Relaxed point defects in SrLaAl4 (Imm2)

Each is one defect in a periodic cell, named by the atoms that it adds and removes. Nearby atoms may have rearranged, and its site needn't be the most stable one. Unless it was free, the lattice is the bulk crystal's, which may come from another functional.

One interstitial H atom (Al8HLa2Sr2, net moment 1 μB), relaxed in r2SCAN with the lattice free:
13
Lattice="4.6688 0.0121 8.1249 -7.0021 3.8945 -12.1822 -13.9773 -0.0148 -8.1399" pbc="T T T"
La -14.32 3.874 -12.167
H -7.056 3.507 -10.851
Al -11.602 2.462 -10.709
Al -13.958 2.369 -9.377
Sr -7.35 3.899 -8.362
Al -9.281 1.413 -6.661
Al -4.649 2.42 -6.701
Al -7.049 2.47 -5.409
Al -11.656 1.494 -5.341
Sr -8.96 0.006 -3.703
Al -2.329 1.611 -2.646
Al -4.72 1.416 -1.352
La -2.022 0 0.157
